Relaxed structures from a DFT study of interstitial H next to interstitial H in BN (F-43m)

They can include metastable forms and reference structures, such as a clean host or a free molecule. Learned potentials proposed many of the starting structures, and made any amorphous part.

A periodic cell (B128H2N128), relaxed in DD-r2SCAN (22.4% exact exchange):
258
Lattice="-7.1836 7.1836 7.1836 7.1836 -7.1836 7.1836 7.1836 7.1836 -7.1836" pbc="T T T"
B 7.184 5.387 -5.386
B 5.39 7.182 -5.385
N 4.493 4.488 -4.486
N 8.081 4.49 -4.489
N 6.286 6.284 -4.487
B 3.592 3.591 -3.59
B 7.184 3.592 -3.592
B 5.388 5.387 -3.589
B 8.977 5.387 -3.59
B 3.591 7.183 -3.591
B 7.182 7.181 -3.591
B 5.385 8.976 -3.594
N 4.489 2.694 -2.691
N 8.081 2.697 -2.696
N 2.693 4.491 -2.694
N 6.285 4.489 -2.691
N 4.489 6.286 -2.693
N 8.079 6.284 -2.691
N 6.283 8.078 -2.695
N 4.485 9.874 -2.696
B 3.589 1.799 -1.794
B 7.18 1.8 -1.796
B 10.783 1.8 -1.8
B 5.384 3.594 -1.794
B 8.978 3.592 -1.795
B 3.589 5.39 -1.797
B 7.182 5.387 -1.794
B 5.386 7.183 -1.796
B 3.589 8.978 -1.797
B 1.796 10.777 -1.793
N 0.897 0.899 -0.898
N 4.487 0.907 -0.887
N 8.119 0.937 -0.936
N 11.682 0.904 -0.899
N 2.689 2.698 -0.898
N 6.276 2.696 -0.887
N 9.879 2.697 -0.897
N 4.485 4.494 -0.898
N 8.079 4.489 -0.895
N 2.691 6.288 -0.9
N 6.284 6.286 -0.898
N 0.897 8.082 -0.898
N 4.487 8.08 -0.899
N 2.693 9.878 -0.898
N 0.899 11.676 -0.896
B 0 0.001 0.001
B 3.588 0.005 0.005
B 1.792 1.798 -0.001
B 5.336 1.847 0.018
B 8.98 1.8 0.003
B 3.574 3.609 0.002
B 7.178 3.595 0.005
B 1.79 5.393 -0.001
B 5.385 5.391 -0.001
B 8.977 5.387 0.002
B -0.001 7.184 0
B 3.59 7.185 -0.002
B 7.182 7.183 0.001
B 1.796 8.981 -0.001
B 5.385 8.977 -0.001
B 0.002 10.776 0.001
H 6.708 0.476 0.476
N 0.897 -0.898 0.899
N 4.487 -0.887 0.907
N 8.119 -0.936 0.937
N 11.682 -0.9 0.904
N -0.898 0.897 0.897
N 2.689 0.902 0.902
N 9.876 0.895 0.896
N 0.895 2.693 0.895
N 4.456 2.727 0.908
N 8.07 2.696 0.907
N 11.672 2.693 0.897
N 2.684 4.499 0.896
N 6.281 4.494 0.902
N 9.874 4.489 0.899
N 0.895 6.288 0.896
N 4.49 6.288 0.895
N -0.897 8.08 0.897
N 2.695 8.084 0.895
N 0.899 9.88 0.897
N -0.895 11.672 0.9
N 6.144 1.039 1.04
B 3.589 -1.794 1.8
B 7.18 -1.797 1.8
B 10.783 -1.8 1.8
B 1.792 -0.001 1.798
B 5.336 0.018 1.848
B 8.98 0.003 1.8
B -0.002 1.792 1.792
B 3.571 1.807 1.807
B 7.165 1.847 1.848
B 10.774 1.794 1.795
B 1.789 3.592 1.792
B 5.376 3.612 1.807
B 8.977 3.594 1.8
B -0.003 5.386 1.791
B 3.591 5.394 1.792
B 7.184 5.391 1.798
B 1.797 7.186 1.791
B 5.391 7.185 1.792
B 0.001 8.982 1.793
B 3.594 8.982 1.793
B -1.793 10.773 1.798
B 1.796 10.778 1.795
N 4.489 -2.692 2.694
N 8.081 -2.696 2.697
N 2.689 -0.898 2.698
N 6.276 -0.887 2.697
N 9.879 -0.897 2.697
N 0.895 0.895 2.693
N 4.456 0.907 2.728
N 8.07 0.907 2.697
N 11.672 0.896 2.693
N -0.901 2.686 2.686
N 2.684 2.698 2.698
N 6.276 2.727 2.728
N 9.875 2.694 2.694
N 0.895 4.482 2.682
N 4.485 4.499 2.698
N 8.081 4.494 2.698
N -0.904 6.284 2.685
N 2.701 6.288 2.682
N 6.289 6.288 2.693
N -2.694 8.08 2.695
N 0.899 8.087 2.685
N 4.497 8.084 2.686
N -0.897 9.877 2.695
N 2.695 9.881 2.69
B 3.592 -3.59 3.591
B 7.184 -3.592 3.593
B 5.384 -1.794 3.595
B 8.978 -1.795 3.592
B 3.574 0.002 3.609
B 7.178 0.005 3.595
B 1.789 1.792 3.593
B 5.376 1.807 3.612
B 8.977 1.799 3.595
B -0.002 3.578 3.578
B 3.587 3.596 3.596
B 7.181 3.609 3.609
B 10.773 3.591 3.591
B -1.8 5.384 3.584
B 1.801 5.383 3.568
B 5.391 5.394 3.593
B -3.593 7.183 3.592
B 0.002 7.181 3.571
B 3.605 7.185 3.578
B -1.795 8.978 3.593
B 1.799 8.984 3.584
N 0.905 6.278 4.42
N 4.493 -4.486 4.488
N 8.081 -4.489 4.49
N 2.693 -2.694 4.491
N 6.285 -2.691 4.489
N 4.485 -0.898 4.495
N 8.079 -0.895 4.489
N 2.684 0.896 4.499
N 6.281 0.902 4.495
N 9.874 0.898 4.489
N 0.895 2.682 4.482
N 4.485 2.698 4.499
N 8.081 2.698 4.495
N -4.49 4.491 4.491
N -0.905 4.465 4.465
N 2.695 4.488 4.488
N 6.287 4.499 4.499
N -2.698 6.286 4.488
N 4.501 6.288 4.482
N -4.489 8.082 4.493
N -0.896 8.079 4.491
N 2.718 8.088 4.465
B -0.009 5.346 5.346
B 1.837 7.192 5.346
B 7.184 -5.387 5.388
B 5.388 -3.589 5.387
B 8.977 -3.59 5.387
B 3.589 -1.797 5.39
B 7.182 -1.794 5.387
B 1.79 -0.002 5.393
B 5.385 -0.001 5.391
B 8.977 0.001 5.387
B -0.003 1.791 5.386
B 3.591 1.792 5.394
B 7.184 1.798 5.391
B -1.8 3.584 5.384
B 1.801 3.567 5.383
B 5.391 3.592 5.394
B -3.593 5.388 5.389
B 3.616 5.383 5.383
B 7.185 5.393 5.393
B -5.387 7.185 5.39
B -1.801 7.186 5.387
B 5.392 7.186 5.386
N -0.937 6.248 6.248
H 0.987 6.196 6.197
N 6.286 -4.488 6.284
N 4.489 -2.694 6.286
N 8.079 -2.691 6.284
N 2.691 -0.9 6.288
N 6.284 -0.898 6.286
N 0.895 0.896 6.288
N 4.49 0.895 6.288
N -0.904 2.685 6.284
N 2.701 2.682 6.288
N 6.289 2.693 6.288
N 0.905 4.42 6.278
N -2.698 4.487 6.286
N 4.501 4.482 6.288
N -4.489 6.288 6.288
N 2.763 6.278 6.278
N 6.287 6.288 6.288
B 0.362 6.821 6.821
B 5.39 -5.386 7.182
B 3.591 -3.591 7.183
B 7.182 -3.591 7.181
B 5.386 -1.796 7.183
B 3.59 -0.003 7.185
B 1.797 1.791 7.187
B 5.391 1.792 7.186
B -3.593 3.592 7.183
B 0.002 3.571 7.181
B 3.605 3.578 7.185
B 1.837 5.346 7.193
B -5.387 5.39 7.185
B -1.801 5.387 7.186
B 5.392 5.386 7.187
B 3.612 7.181 7.181
N 6.283 -2.695 8.079
N 0.897 -0.898 8.083
N 4.487 -0.899 8.081
N -0.897 0.897 8.081
N 2.695 0.895 8.084
N -2.694 2.695 8.08
N 0.899 2.685 8.087
N 4.497 2.686 8.084
N -4.489 4.492 8.082
N -0.896 4.49 8.079
N 2.718 4.465 8.089
B 5.385 -3.594 8.976
B 3.589 -1.797 8.979
B 1.796 -0.001 8.981
B 5.385 -0.002 8.977
B 0.001 1.793 8.982
B 3.594 1.792 8.982
B -1.795 3.593 8.978
B 1.799 3.584 8.984
N 4.485 -2.696 9.874
N 2.693 -0.898 9.878
N 0.899 0.897 9.88
N -0.897 2.695 9.877
N 2.695 2.69 9.882
B 1.796 -1.794 10.778
B 0.002 0.001 10.776
B -1.793 1.798 10.773
B 1.796 1.795 10.778
N 0.899 -0.896 11.676
N -0.895 0.9 11.672

A periodic cell (B128H2N128, charge +2), relaxed in r2SCAN:
258
Lattice="-7.2192 7.2192 7.2192 7.2192 -7.2192 7.2192 7.2192 7.2192 -7.2192" pbc="T T T"
B 7.216 7.22 -7.216
N 8.12 6.317 -6.313
B 7.216 5.414 -5.413
B 5.416 7.222 -5.414
N 8.116 4.508 -4.508
N 6.314 6.319 -4.513
N 4.512 8.125 -4.51
B 10.82 3.603 -3.602
B 5.409 5.426 -3.619
B 9.015 5.408 -3.602
B 3.614 7.228 -3.605
B 7.216 7.218 -3.607
N 11.726 2.703 -2.702
N 6.31 4.518 -2.714
N 9.917 4.504 -2.699
N 4.508 6.323 -2.711
N 8.116 6.313 -2.702
N 2.714 8.127 -2.698
B 5.385 3.656 -1.851
B 10.832 1.802 -1.802
B 9.018 3.606 -1.798
B 3.596 5.433 -1.816
B 7.215 5.419 -1.802
B 1.804 7.226 -1.799
B 5.413 7.224 -1.804
B 3.614 9.028 -1.797
B 1.81 10.836 -1.795
N 0.9 0.904 -0.902
N 4.505 0.925 -0.908
N 2.692 2.719 -0.913
N 6.293 2.713 -0.908
N 9.917 2.698 -0.895
N 4.499 4.526 -0.913
N 8.111 4.505 -0.896
N 2.703 6.322 -0.904
N 6.314 6.318 -0.902
N 0.902 8.124 -0.9
N 4.513 8.124 -0.899
N 2.711 9.931 -0.897
N 0.906 11.736 -0.897
B 5.155 2.063 -0.226
B 3.591 0.003 0.015
B 1.79 1.806 -0.001
B 9.037 1.804 0.016
B 7.215 3.627 0.015
B 3.562 3.656 -0.021
B 1.794 5.424 -0.005
B 5.412 5.428 -0.001
B 3.608 7.224 0
B 1.805 9.026 0.002
B 5.413 9.022 0.003
B 0.001 10.83 0.002
B 3.609 10.828 0.007
H 6.228 0.99 0.18
N 4.514 -0.892 0.911
N 11.732 -0.902 0.9
N -0.904 0.902 0.904
N 2.702 0.904 0.904
N 9.931 0.902 0.904
N 0.9 2.706 0.9
N 4.498 2.72 0.895
N 8.11 2.704 0.911
N -0.904 4.511 0.903
N 2.698 4.52 0.898
N 6.314 4.516 0.904
N 9.924 4.512 0.908
N 0.9 6.318 0.901
N 4.512 6.318 0.9
N -0.903 8.121 0.902
N 2.707 8.122 0.903
N 0.902 9.927 0.904
N 4.51 9.926 0.906
N -0.903 11.732 0.903
H 7.072 0.146 1.203
N 6.356 0.862 1.165
B 3.595 -1.816 1.818
B 1.794 -0.006 1.812
B 9.065 0.014 1.817
B -0.003 1.802 1.805
B 3.584 1.795 1.813
B 10.839 1.814 1.813
B -1.803 3.611 1.806
B 1.799 3.606 1.8
B 5.423 3.634 1.813
B 9.034 3.623 1.818
B 0 5.412 1.798
B 3.612 5.419 1.8
B 7.224 5.424 1.812
B 1.806 7.218 1.798
B 5.416 7.221 1.805
B -0.001 9.024 1.799
B 3.607 9.021 1.806
B 1.8 10.826 1.808
B 5.334 -0.037 1.904
B 7.255 1.884 1.904
N 4.505 -2.713 2.714
N 11.727 -2.702 2.701
N 2.699 -0.907 2.715
N 6.305 -0.922 2.735
N 9.926 -0.899 2.704
N 0.9 0.899 2.708
N 4.481 0.903 2.738
N 8.141 0.913 2.735
N -0.902 2.705 2.706
N 2.707 2.704 2.703
N 6.315 2.737 2.738
N 9.931 2.713 2.714
N -2.705 4.516 2.711
N 0.905 4.506 2.7
N 4.514 4.511 2.703
N 8.125 4.519 2.715
N -0.901 6.316 2.704
N 2.712 6.313 2.7
N 6.319 6.318 2.708
N 0.902 8.119 2.704
N 4.513 8.12 2.706
N -0.906 9.927 2.704
N 2.702 9.923 2.711
B 7.209 -3.615 3.614
B 5.403 -1.825 3.635
B 9.017 -1.799 3.609
B 3.585 -0.007 3.636
B 7.22 -0.001 3.639
B -1.803 1.807 3.613
B 1.801 1.796 3.611
B 5.407 1.811 3.635
B 9.044 1.815 3.635
B -3.604 3.617 3.617
B 0.004 3.597 3.598
B 3.614 3.604 3.607
B 7.225 3.633 3.636
B -1.802 5.415 3.603
B 1.818 5.4 3.589
B 5.422 5.418 3.611
B 0.005 7.213 3.588
B 3.621 7.214 3.598
B -1.812 9.03 3.589
B 1.803 9.02 3.603
B 5.411 9.021 3.613
B -0.006 10.829 3.603
N 8.115 -4.509 4.509
N 6.311 -2.715 4.521
N 9.917 -2.699 4.504
N 4.503 -0.909 4.522
N 8.119 -0.901 4.516
N -0.904 0.902 4.513
N 2.697 0.898 4.522
N 6.315 0.904 4.518
N -2.704 2.712 4.517
N 0.904 2.7 4.507
N 4.511 2.707 4.517
N 8.127 2.715 4.522
N -4.505 4.52 4.52
N -0.898 4.504 4.504
N 2.715 4.503 4.503
N 6.32 4.521 4.522
N -2.7 6.326 4.518
N 0.915 6.303 4.493
N 4.518 6.314 4.507
N -0.904 8.122 4.502
N 2.714 8.116 4.504
N -2.721 9.939 4.495
N 0.892 9.918 4.518
B 7.213 -5.414 5.415
B 5.409 -3.616 5.423
B 9.005 -3.598 5.404
B 3.601 -1.811 5.424
B 7.212 -1.805 5.42
B 1.797 -0.004 5.422
B 5.409 -0.004 5.423
B 0 1.799 5.414
B 3.608 1.798 5.42
B 7.222 1.809 5.423
B -1.803 3.605 5.417
B 1.817 3.588 5.4
B 5.42 3.61 5.42
B -3.607 5.419 5.421
B 0.027 5.363 5.363
B 3.63 5.401 5.4
B 7.222 5.421 5.422
B -1.798 7.23 5.382
B 1.855 7.191 5.363
B 5.419 7.218 5.414
B -0.012 9.016 5.382
B -3.657 9.052 5.368
N 6.314 -4.514 6.32
N 4.506 -2.712 6.322
N 8.115 -2.704 6.315
N 2.701 -0.907 6.322
N 6.313 -0.903 6.319
N 0.899 0.9 6.32
N 4.51 0.899 6.319
N -0.902 2.706 6.317
N 2.71 2.7 6.315
N 6.319 2.708 6.319
N -2.699 4.521 6.324
N 0.915 4.493 6.303
N 4.518 4.508 6.315
N -4.507 6.326 6.323
N -0.883 6.309 6.303
N 2.725 6.303 6.303
N 6.318 6.319 6.32
N 0.909 8.101 6.303
N 4.512 8.12 6.317
B 0.261 6.957 6.945
B 5.416 -5.414 7.222
B 3.609 -3.61 7.226
B 7.214 -3.61 7.219
B 1.803 -1.803 7.226
B 5.411 -1.806 7.222
B -0.001 0.002 7.222
B 3.607 -0.003 7.222
B 7.217 0.001 7.219
B 1.804 1.799 7.218
B 5.416 1.802 7.219
B 0.001 3.593 7.216
B 3.622 3.596 7.214
B -5.417 5.415 7.226
B -1.805 5.4 7.236
B 1.864 5.354 7.19
B 5.419 5.414 7.218
B 3.625 7.217 7.216
N 4.511 -4.511 8.125
N 0.901 -0.902 8.125
N 4.51 -0.903 8.123
N -0.904 0.902 8.123
N 2.705 0.902 8.122
N 0.901 2.706 8.12
N 4.514 2.704 8.12
N -4.513 4.513 8.127
N -0.903 4.507 8.123
N 2.72 4.498 8.116
N 0.94 6.278 8.093
B 3.611 -1.802 9.027
B 1.804 0.002 9.025
B 5.413 0 9.018
B -0.004 1.802 9.025
B 3.607 1.805 9.018
B -1.815 3.598 9.032
B 1.802 3.602 9.019
B 5.413 3.611 9.018
B -0.015 5.372 9.036
B 3.617 5.416 9.019
N 2.71 -0.898 9.93
N 0.899 0.904 9.926
N 4.51 0.905 9.924
N -0.907 2.706 9.928
N 2.701 2.71 9.92
N 0.898 4.512 9.923
B 1.81 -1.797 10.836
B 0 0.003 10.831
B 3.608 0.004 10.822
B 1.792 1.809 10.819
B 3.595 3.623 10.81
N 0.905 -0.898 11.736
N -0.904 0.902 11.733
N 2.7 0.908 11.725
B 1.799 0.003 12.636

A periodic cell (B128H2N128), relaxed in r2SCAN:
258
Lattice="-7.2192 7.2192 7.2192 7.2192 -7.2192 7.2192 7.2192 7.2192 -7.2192" pbc="T T T"
B 7.22 5.414 -5.413
B 5.417 7.217 -5.412
N 4.515 4.51 -4.508
N 8.121 4.512 -4.512
N 6.318 6.315 -4.51
B 3.61 3.609 -3.607
B 7.219 3.61 -3.61
B 5.415 5.413 -3.607
B 9.021 5.414 -3.607
B 3.609 7.218 -3.609
B 7.217 7.217 -3.609
B 5.412 9.02 -3.612
N 4.512 2.707 -2.705
N 8.121 2.711 -2.71
N 2.706 4.513 -2.707
N 6.316 4.511 -2.704
N 4.511 6.317 -2.707
N 8.119 6.315 -2.705
N 6.314 8.118 -2.708
N 4.507 9.922 -2.709
B 3.606 1.808 -1.802
B 7.216 1.809 -1.805
B 10.837 1.809 -1.809
B 5.41 3.612 -1.802
B 9.023 3.61 -1.804
B 3.607 5.417 -1.805
B 7.217 5.413 -1.803
B 5.413 7.218 -1.805
B 3.607 9.023 -1.806
B 1.805 10.831 -1.802
N 0.902 0.903 -0.902
N 4.509 0.911 -0.891
N 8.16 0.943 -0.941
N 11.739 0.908 -0.904
N 2.702 2.712 -0.902
N 6.307 2.71 -0.891
N 9.928 2.711 -0.902
N 4.507 4.517 -0.902
N 8.119 4.511 -0.9
N 2.704 6.319 -0.904
N 6.316 6.317 -0.902
N 0.902 8.122 -0.902
N 4.509 8.12 -0.904
N 2.706 9.927 -0.902
N 0.904 11.734 -0.9
B 0 0.001 0.001
B 3.606 0.005 0.005
B 1.801 1.807 -0.001
B 9.024 1.809 0.003
B 5.362 1.856 0.018
B 3.592 3.627 0.002
B 7.214 3.613 0.005
B 1.799 5.419 -0.001
B 5.412 5.418 -0.001
B 9.022 5.413 0.002
B -0.001 7.22 0
B 3.608 7.22 -0.002
B 7.218 7.219 0.001
B 1.805 9.025 -0.001
B 5.412 9.021 -0.002
B 0.002 10.829 0.001
H 6.744 0.475 0.475
N 0.902 -0.902 0.903
N 4.509 -0.892 0.912
N 8.16 -0.942 0.943
N 11.739 -0.904 0.908
N -0.902 0.901 0.901
N 2.702 0.906 0.906
N 9.925 0.9 0.9
N 0.9 2.706 0.899
N 4.478 2.741 0.912
N 8.11 2.71 0.912
N 11.729 2.706 0.901
N 2.697 4.521 0.9
N 6.312 4.517 0.906
N 9.923 4.511 0.903
N 0.9 6.319 0.9
N 4.513 6.319 0.899
N -0.902 8.12 0.902
N 2.708 8.124 0.899
N 0.903 9.928 0.901
N -0.9 11.73 0.905
N 6.174 1.045 1.045
B 3.606 -1.803 1.809
B 7.216 -1.806 1.809
B 10.837 -1.809 1.809
B 1.801 -0.001 1.807
B 9.024 0.002 1.809
B -0.002 1.801 1.801
B 3.588 1.816 1.816
B 10.827 1.803 1.803
B 1.798 3.61 1.801
B 5.403 3.63 1.816
B 9.021 3.612 1.809
B -0.003 5.412 1.8
B 3.608 5.421 1.801
B 7.219 5.418 1.807
B 1.806 7.222 1.8
B 5.418 7.221 1.801
B 0.001 9.026 1.802
B 3.612 9.026 1.801
B -1.802 10.826 1.807
B 1.805 10.831 1.804
B 5.362 0.018 1.857
B 7.201 1.856 1.857
N 4.512 -2.705 2.707
N 8.121 -2.71 2.711
N 2.702 -0.902 2.712
N 6.307 -0.892 2.71
N 9.928 -0.902 2.711
N 0.9 0.899 2.706
N 4.478 0.912 2.741
N 8.11 0.911 2.71
N 11.729 0.901 2.706
N -0.905 2.699 2.699
N 2.697 2.711 2.711
N 6.307 2.741 2.741
N 9.924 2.707 2.707
N 0.9 4.504 2.695
N 4.507 4.521 2.711
N 8.121 4.517 2.712
N -0.909 6.315 2.699
N 2.715 6.319 2.695
N 6.32 6.319 2.706
N -2.707 8.12 2.709
N 0.904 8.127 2.699
N 4.519 8.124 2.699
N -0.901 9.925 2.709
N 2.709 9.93 2.703
B 3.61 -3.608 3.609
B 7.219 -3.61 3.61
B 5.41 -1.803 3.612
B 9.023 -1.804 3.61
B 3.592 0.002 3.627
B 7.214 0.005 3.613
B 1.798 1.8 3.61
B 5.403 1.816 3.631
B 9.021 1.808 3.612
B -0.002 3.595 3.596
B 3.605 3.614 3.614
B 7.217 3.627 3.627
B 10.826 3.609 3.609
B -1.809 5.41 3.601
B 1.809 5.409 3.585
B 5.418 5.421 3.61
B -3.611 7.218 3.61
B 0.002 7.216 3.589
B 3.623 7.221 3.596
B -1.804 9.022 3.611
B 1.808 9.028 3.601
N 0.91 6.309 4.441
N 4.515 -4.508 4.51
N 8.121 -4.512 4.513
N 2.706 -2.707 4.513
N 6.316 -2.705 4.511
N 4.507 -0.902 4.517
N 8.119 -0.9 4.511
N 2.697 0.9 4.522
N 6.312 0.906 4.517
N 9.923 0.903 4.511
N 0.9 2.695 4.504
N 4.507 2.711 4.522
N 8.121 2.712 4.517
N -4.513 4.513 4.513
N -0.91 4.487 4.487
N 2.709 4.51 4.51
N 6.319 4.521 4.522
N -2.711 6.317 4.51
N 4.524 6.319 4.504
N -4.512 8.122 4.515
N -0.9 8.119 4.513
N 2.732 8.128 4.487
B 7.22 -5.413 5.414
B 5.415 -3.607 5.414
B 9.021 -3.608 5.414
B 3.607 -1.806 5.417
B 7.217 -1.803 5.414
B 1.799 -0.002 5.42
B 5.412 -0.001 5.418
B 9.022 0.001 5.414
B -0.003 1.799 5.413
B 3.608 1.8 5.421
B 7.219 1.807 5.418
B -1.809 3.601 5.41
B 1.809 3.585 5.41
B 5.418 3.61 5.421
B -3.611 5.415 5.415
B -0.01 5.372 5.373
B 3.634 5.409 5.41
B 7.22 5.419 5.42
B -5.414 7.221 5.416
B -1.81 7.221 5.414
B 1.846 7.228 5.373
B 5.419 7.222 5.413
H 0.99 6.229 6.229
N 6.318 -4.51 6.316
N 4.511 -2.707 6.317
N 8.119 -2.705 6.315
N 2.704 -0.904 6.319
N 6.316 -0.902 6.317
N 0.9 0.9 6.319
N 4.513 0.899 6.319
N -0.909 2.698 6.315
N 2.715 2.695 6.319
N 6.32 2.706 6.319
N 0.91 4.441 6.309
N -2.711 4.509 6.317
N 4.524 4.504 6.319
N -4.511 6.319 6.319
N -0.943 6.278 6.278
N 2.778 6.309 6.309
N 6.319 6.319 6.319
B 0.36 6.859 6.859
B 5.417 -5.412 7.218
B 3.609 -3.609 7.219
B 7.217 -3.609 7.217
B 5.413 -1.805 7.218
B 3.608 -0.003 7.221
B 1.806 1.799 7.222
B 5.418 1.801 7.221
B -3.611 3.609 7.219
B 0.002 3.589 7.217
B 3.623 3.595 7.221
B -5.414 5.416 7.221
B -1.81 5.414 7.222
B 1.846 5.372 7.229
B 5.419 5.412 7.222
B 3.63 7.216 7.217
N 6.314 -2.709 8.119
N 0.902 -0.903 8.123
N 4.509 -0.904 8.12
N -0.902 0.902 8.121
N 2.708 0.899 8.124
N -2.707 2.708 8.12
N 0.904 2.698 8.128
N 4.519 2.699 8.124
N -4.512 4.515 8.122
N -0.9 4.513 8.119
N 2.732 4.487 8.129
B 5.412 -3.612 9.021
B 3.607 -1.806 9.023
B 1.805 -0.001 9.025
B 5.412 -0.002 9.022
B 0.001 1.802 9.026
B 3.612 1.801 9.026
B -1.804 3.611 9.023
B 1.808 3.601 9.028
N 4.507 -2.709 9.923
N 2.706 -0.902 9.927
N 0.903 0.901 9.929
N -0.901 2.708 9.926
N 2.709 2.703 9.931
B 1.805 -1.802 10.831
B 0.002 0.001 10.83
B -1.802 1.807 10.826
B 1.805 1.804 10.831
N 0.904 -0.9 11.734
N -0.9 0.905 11.73
